Relaxed structures: Ti3TaIn2

Films of Ti3TaIn2 were cut with (10-10) or (11-20) faces. Each has the bulk's composition, and bare surfaces. Indices refer to the conventional cell of the ordered crystal (P-3m1). On the cubic axes of the simpler crystal in which In and Ta aren't told apart, (10-10) is of the type {211} and (11-20) is of the type {110}. The in-plane lattice was held at the bulk's, and all atoms relaxed.

Ti3TaIn2 (P-3m1), relaxed in PBEsol:
{"group": "P-3m1", "cell": {"a": 4.636, "c": 5.734}, "sites": [["In", "2d", "1/3", "2/3", 0.1905], ["Ta", "1b", 0, 0, 0.5], ["Ti", "1a", 0, 0, 0], ["Ti", "2d", "1/3", "2/3", 0.6722]]}

Ti3TaIn2 (P-3m1), relaxed in r2SCAN+SOC:
{"group": "P-3m1", "cell": {"a": 4.677, "c": 5.78}, "sites": [["In", "2d", "1/3", "2/3", 0.1935], ["Ta", "1b", 0, 0, 0.5], ["Ti", "1a", 0, 0, 0], ["Ti", "2d", "1/3", "2/3", 0.6747]]}

The (10-10) surface of Ti3TaIn2 (P-3m1), 12.1 Å film, relaxed in r2SCAN:
18
Lattice="4.6761 0 0 0 5.7849 0 0 0 23.7113" pbc="T T F"
In 0 1.032 6.464
Ti 0 3.875 6.536
Ti 2.338 5.637 7.673
Ta 2.338 2.92 7.832
Ti 0 1.966 9.154
In 0 4.748 9.185
In 2.338 1.08 10.462
Ti 2.338 3.87 10.533
Ti 0 0 11.856
Ta 0 2.892 11.856
Ti 2.338 1.915 13.178
In 2.338 4.705 13.249
In 0 1.037 14.527
Ti 0 3.818 14.558
Ta 2.338 2.865 15.88
Ti 2.338 0.148 16.038
Ti 0 1.91 17.175
In 0 4.753 17.248

The (10-10) surface of Ti3TaIn2 (P-3m1), 12.1 Å film, relaxed in PBEsol:
18
Lattice="4.6365 0 0 0 5.7332 0 0 0 23.7113" pbc="T T F"
In 0 1.022 6.495
Ti 0 3.843 6.593
Ti 2.318 5.587 7.703
Ta 2.318 2.899 7.87
Ti 0 1.959 9.169
In 0 4.723 9.21
In 2.318 1.058 10.47
Ti 2.318 3.832 10.547
Ti 0 0 11.856
Ta 0 2.867 11.856
Ti 2.318 1.901 13.165
In 2.318 4.676 13.242
In 0 1.011 14.501
Ti 0 3.774 14.542
Ta 2.318 2.834 15.841
Ti 2.318 0.146 16.009
Ti 0 1.89 17.118
In 0 4.711 17.217

The (10-10) surface of Ti3TaIn2 (P-3m1), 12.1 Å film, relaxed in r2SCAN+SOC:
18
Lattice="4.6764 0 0 0 5.7795 0 0 0 23.7113" pbc="T T F"
In 0 1.031 6.46
Ti 0 3.872 6.538
Ti 2.338 5.633 7.676
Ta 2.338 2.916 7.833
Ti 0 1.958 9.151
In 0 4.739 9.185
In 2.338 1.085 10.463
Ti 2.338 3.874 10.533
Ti 0 0 11.856
Ta 0 2.89 11.856
Ti 2.338 1.905 13.178
In 2.338 4.695 13.249
In 0 1.04 14.526
Ti 0 3.821 14.56
Ta 2.338 2.863 15.878
Ti 2.338 0.147 16.035
Ti 0 1.907 17.173
In 0 4.748 17.251

The (11-20) surface of Ti3TaIn2 (P-3m1), 9.3 Å film, relaxed in r2SCAN:
24
Lattice="5.7849 0 0 0 8.0993 0 0 0 19.9572" pbc="T T F"
In 4.602 1.41 6.184
In 1.183 6.689 6.184
Ti 1.793 1.403 6.59
Ti 0 4.05 6.608
Ta 2.892 4.05 6.598
Ti 3.992 6.696 6.59
Ti 0 0 8.588
Ta 2.892 0 8.707
Ti 3.933 2.69 8.672
Ti 1.852 5.409 8.672
In 1.129 2.719 8.968
In 4.656 5.38 8.968
In 4.656 1.331 10.99
In 1.129 6.769 10.99
Ta 2.892 4.05 11.25
Ti 1.852 1.359 11.285
Ti 3.933 6.74 11.285
Ti 0 4.05 11.369
Ti 0 0 13.349
Ta 2.892 0 13.359
Ti 3.992 2.647 13.368
Ti 1.793 5.453 13.368
In 1.183 2.639 13.773
In 4.602 5.46 13.773

The (11-20) surface of Ti3TaIn2 (P-3m1), 9.3 Å film, relaxed in PBEsol:
24
Lattice="5.7332 0 0 0 8.0307 0 0 0 19.9572" pbc="T T F"
In 4.579 1.386 6.203
In 1.154 6.645 6.203
Ti 1.792 1.41 6.627
Ti 0 4.015 6.639
Ta 2.867 4.015 6.619
Ti 3.941 6.621 6.627
Ti 0 0 8.582
Ta 2.867 0 8.724
Ti 3.879 2.664 8.673
Ti 1.854 5.367 8.673
In 1.093 2.699 8.99
In 4.64 5.332 8.99
In 4.64 1.317 10.967
In 1.093 6.714 10.967
Ta 2.867 4.015 11.234
Ti 1.854 1.351 11.284
Ti 3.879 6.679 11.284
Ti 0 4.015 11.375
Ti 0 0 13.318
Ta 2.867 0 13.338
Ti 3.941 2.606 13.33
Ti 1.792 5.425 13.33
In 1.154 2.63 13.755
In 4.579 5.401 13.755

The (11-20) surface of Ti3TaIn2 (P-3m1), 9.3 Å film, relaxed in r2SCAN+SOC:
24
Lattice="5.7795 0 0 0 8.0997 0 0 0 19.9572" pbc="T T F"
In 4.591 1.415 6.185
In 1.188 6.685 6.185
Ti 1.783 1.4 6.585
Ti 0 4.05 6.609
Ta 2.89 4.05 6.6
Ti 3.996 6.7 6.585
Ti 0 0 8.591
Ta 2.89 0 8.707
Ti 3.934 2.688 8.679
Ti 1.845 5.411 8.679
In 1.13 2.72 8.963
In 4.649 5.38 8.963
In 4.649 1.33 10.994
In 1.13 6.77 10.994
Ti 1.845 1.362 11.278
Ta 2.89 4.05 11.25
Ti 3.934 6.738 11.278
Ti 0 4.05 11.367
Ti 0 0 13.348
Ta 2.89 0 13.357
Ti 3.996 2.65 13.372
Ti 1.783 5.45 13.372
In 1.188 2.635 13.772
In 4.591 5.465 13.772
